Relaxed structures from a DFT study of CH adsorbed on Ni/Si-terminated NiSi(111)

They can include metastable forms and reference structures, such as a clean host or a free molecule. Learned potentials proposed many of the starting structures, and made any amorphous part.

A slab (CHNi42Si48), relaxed in rev-vdW-DF2 with the first 51 atoms held:
92
Lattice="12.2077 0 0 -3.6401 9.4845 0 0 0 22.5" pbc="T T F"
Si 10.925 0.632 6
Si 5.643 3.794 6
Si 0.36 6.955 6
Ni 10.224 2.833 6.214
Ni 4.942 5.995 6.214
Ni -0.341 9.156 6.214
Si 5.426 0.475 6.349
Si 0.144 3.637 6.349
Si 7.069 6.798 6.349
Si 1.746 1.488 6.425
Si 8.671 4.65 6.425
Si 3.389 7.811 6.425
Ni 3.874 2.291 6.56
Ni -1.409 5.453 6.56
Ni 5.516 8.614 6.56
Si 8.455 1.331 6.774
Si 3.172 4.492 6.774
Si -2.11 7.654 6.774
Ni 6.365 2.25 7.511
Ni 1.083 5.412 7.511
Ni 8.008 8.573 7.511
Ni -0.119 1.743 7.78
Ni 6.806 4.905 7.78
Ni 1.523 8.066 7.78
Si 9.998 2.662 8.517
Si 4.716 5.824 8.517
Si -0.567 8.985 8.517
Ni 2.372 1.702 8.731
Ni 9.297 4.863 8.731
Ni 4.015 8.025 8.731
Si 6.102 0.357 8.942
Si 4.499 2.505 8.866
Si 0.82 3.518 8.942
Si -0.783 5.667 8.866
Si 7.745 6.68 8.942
Si 6.142 8.828 8.866
Ni 8.229 1.16 9.077
Ni 2.947 4.321 9.077
Ni -2.336 7.483 9.077
Si 0.603 0.2 9.291
Si 7.528 3.361 9.291
Si 2.246 6.522 9.291
Ni 10.721 1.119 10.028
Ni 5.438 4.28 10.028
Ni 0.156 7.441 10.028
Ni 4.236 0.612 10.297
Ni -1.046 3.773 10.297
Ni 5.879 6.934 10.297
Si 2.147 1.531 11.033
Si 9.072 4.692 11.033
Si 3.789 7.854 11.033
Ni 1.434 3.72 11.222
Ni 8.386 6.866 11.215
Ni 6.707 0.566 11.307
Si 8.851 1.344 11.412
Si 3.571 4.48 11.418
Si -1.69 7.677 11.418
Si 6.864 8.683 11.447
Si 5.174 2.37 11.502
Si -0.117 5.531 11.502
Ni 0.395 0.008 11.575
Ni 7.312 3.179 11.57
Ni 2.026 6.329 11.582
Si -0.312 2.232 11.803
Si 6.607 5.391 11.788
Si 1.299 8.533 11.795
Ni 4.481 6.271 12.521
Ni 9.755 3.144 12.569
Ni -0.799 9.482 12.554
Ni 4.965 8.848 12.724
Ni 3.29 2.608 12.899
Ni -1.995 5.82 12.864
Si 1.236 3.445 13.632
Si 8.181 6.665 13.622
Si 6.668 0.254 13.731
Ni 5.796 2.522 13.721
Ni 0.421 5.699 13.741
Ni 7.334 8.877 13.718
Si 0.907 0.086 13.943
Si 7.9 3.448 13.896
Si 9.444 1.18 13.961
Ni -0.564 1.893 14
Si 4.21 4.408 14.035
Ni 6.376 5.096 13.988
Si 2.567 6.328 13.951
Ni 1.194 8.207 14.014
Si -1.048 7.611 14.053
Si 4.218 0.906 14.202
Si 5.8 7.279 14.228
Si -1.132 4.099 14.268
C 7.679 1.652 14.711
H 7.575 1.629 15.805

A slab (CHNi42Si48), relaxed in rev-vdW-DF2 with the first 51 atoms held:
92
Lattice="12.2077 0 0 -3.6401 9.4845 0 0 0 22.5" pbc="T T F"
Si 10.925 0.632 6
Si 5.643 3.794 6
Si 0.36 6.955 6
Ni 10.224 2.833 6.214
Ni 4.942 5.995 6.214
Ni -0.341 9.156 6.214
Si 5.426 0.475 6.349
Si 0.144 3.637 6.349
Si 7.069 6.798 6.349
Si 1.746 1.488 6.425
Si 8.671 4.65 6.425
Si 3.389 7.811 6.425
Ni 3.874 2.291 6.56
Ni -1.409 5.453 6.56
Ni 5.516 8.614 6.56
Si 8.455 1.331 6.774
Si 3.172 4.492 6.774
Si -2.11 7.654 6.774
Ni 6.365 2.25 7.511
Ni 1.083 5.412 7.511
Ni 8.008 8.573 7.511
Ni -0.119 1.743 7.78
Ni 6.806 4.905 7.78
Ni 1.523 8.066 7.78
Si 9.998 2.662 8.517
Si 4.716 5.824 8.517
Si -0.567 8.985 8.517
Ni 2.372 1.702 8.731
Ni 9.297 4.863 8.731
Ni 4.015 8.025 8.731
Si 6.102 0.357 8.942
Si 4.499 2.505 8.866
Si 0.82 3.518 8.942
Si -0.783 5.667 8.866
Si 7.745 6.68 8.942
Si 6.142 8.828 8.866
Ni 8.229 1.16 9.077
Ni 2.947 4.321 9.077
Ni -2.336 7.483 9.077
Si 0.603 0.2 9.291
Si 7.528 3.361 9.291
Si 2.246 6.522 9.291
Ni 10.721 1.119 10.028
Ni 5.438 4.28 10.028
Ni 0.156 7.441 10.028
Ni 4.236 0.612 10.297
Ni -1.046 3.773 10.297
Ni 5.879 6.934 10.297
Si 2.147 1.531 11.033
Si 9.072 4.692 11.033
Si 3.789 7.854 11.033
Ni 6.732 0.559 11.219
Ni 1.43 3.701 11.24
Ni 8.366 6.89 11.228
Si 8.864 1.347 11.412
Si 3.566 4.479 11.442
Si -1.712 7.643 11.389
Si 5.143 2.357 11.521
Si -0.12 5.533 11.492
Si 6.834 8.697 11.491
Ni 0.406 0.028 11.595
Ni 7.292 3.159 11.578
Ni 2.03 6.315 11.58
Si -0.356 2.226 11.786
Si 6.617 5.384 11.785
Si 1.375 8.538 11.772
Ni -0.718 9.397 12.432
Ni 9.754 3.15 12.545
Ni 4.495 6.292 12.544
Ni 4.962 8.936 12.848
Ni -2.003 5.807 12.862
Ni 3.23 2.512 12.962
Si 6.599 0.267 13.626
Si 1.19 3.547 13.573
Si 8.19 6.586 13.629
Ni 5.711 2.511 13.74
Ni 7.428 8.878 13.722
Ni 0.404 5.694 13.759
Si 1.034 0.141 13.91
Si 7.849 3.211 13.942
Ni -0.591 1.948 13.988
Si 4.228 4.408 14.023
Ni 6.423 5.026 13.974
Si 2.575 6.31 13.955
Si -1.08 7.63 14.018
Ni 1.163 8.146 13.962
Si 9.472 1.246 14.06
Si 5.875 7.25 14.219
Si 4.28 0.837 14.272
Si -1.213 4.138 14.295
C 1.511 1.907 14.471
H 1.783 2.027 15.531

A slab (CHNi42Si48), relaxed in rev-vdW-DF2 with the first 51 atoms held:
92
Lattice="12.2077 0 0 -3.6401 9.4845 0 0 0 22.5" pbc="T T F"
Si 10.925 0.632 6
Si 5.643 3.794 6
Si 0.36 6.955 6
Ni 10.224 2.833 6.214
Ni 4.942 5.995 6.214
Ni -0.341 9.156 6.214
Si 5.426 0.475 6.349
Si 0.144 3.637 6.349
Si 7.069 6.798 6.349
Si 1.746 1.488 6.425
Si 8.671 4.65 6.425
Si 3.389 7.811 6.425
Ni 3.874 2.291 6.56
Ni -1.409 5.453 6.56
Ni 5.516 8.614 6.56
Si 8.455 1.331 6.774
Si 3.172 4.492 6.774
Si -2.11 7.654 6.774
Ni 6.365 2.25 7.511
Ni 1.083 5.412 7.511
Ni 8.008 8.573 7.511
Ni -0.119 1.743 7.78
Ni 6.806 4.905 7.78
Ni 1.523 8.066 7.78
Si 9.998 2.662 8.517
Si 4.716 5.824 8.517
Si -0.567 8.985 8.517
Ni 2.372 1.702 8.731
Ni 9.297 4.863 8.731
Ni 4.015 8.025 8.731
Si 6.102 0.357 8.942
Si 4.499 2.505 8.866
Si 0.82 3.518 8.942
Si -0.783 5.667 8.866
Si 7.745 6.68 8.942
Si 6.142 8.828 8.866
Ni 8.229 1.16 9.077
Ni 2.947 4.321 9.077
Ni -2.336 7.483 9.077
Si 0.603 0.2 9.291
Si 7.528 3.361 9.291
Si 2.246 6.522 9.291
Ni 10.721 1.119 10.028
Ni 5.438 4.28 10.028
Ni 0.156 7.441 10.028
Ni 4.236 0.612 10.297
Ni -1.046 3.773 10.297
Ni 5.879 6.934 10.297
Si 2.147 1.531 11.033
Si 9.072 4.692 11.033
Si 3.789 7.854 11.033
Ni 6.718 0.54 11.237
Ni 1.423 3.713 11.236
Ni 8.366 6.894 11.244
Si 8.861 1.306 11.426
Si 3.545 4.433 11.405
Si -1.702 7.66 11.423
Si 5.169 2.35 11.495
Si -0.099 5.529 11.497
Si 6.815 8.684 11.519
Ni 7.326 3.144 11.578
Ni 2.04 6.325 11.588
Ni -3.268 9.48 11.588
Si 6.661 5.376 11.727
Si -0.304 2.22 11.799
Si 1.288 8.55 11.785
Ni 4.523 6.205 12.329
Ni 9.793 3.104 12.529
Ni -0.838 9.457 12.573
Ni 3.314 2.651 12.936
Ni -1.976 5.753 12.863
Ni 4.91 8.861 12.858
Si 6.528 0.206 13.626
Ni 5.753 2.467 13.73
Si 1.301 3.424 13.677
Ni 0.53 5.678 13.723
Si 8.201 6.612 13.68
Ni 7.238 8.703 13.849
Ni 6.671 4.888 13.87
Si 2.663 6.615 13.946
Si 9.528 1.161 14.012
Ni -0.492 1.808 13.981
Si 7.912 2.972 13.973
Si 4.438 4.439 13.987
Ni 1.072 8.215 13.978
Si -2.809 9.401 13.967
Si -1.091 7.524 14.051
Si 4.177 0.919 14.249
Si -1.024 4.048 14.195
Si 5.539 6.988 14.233
C 4.05 5.988 15.119
H 3.865 5.909 16.202
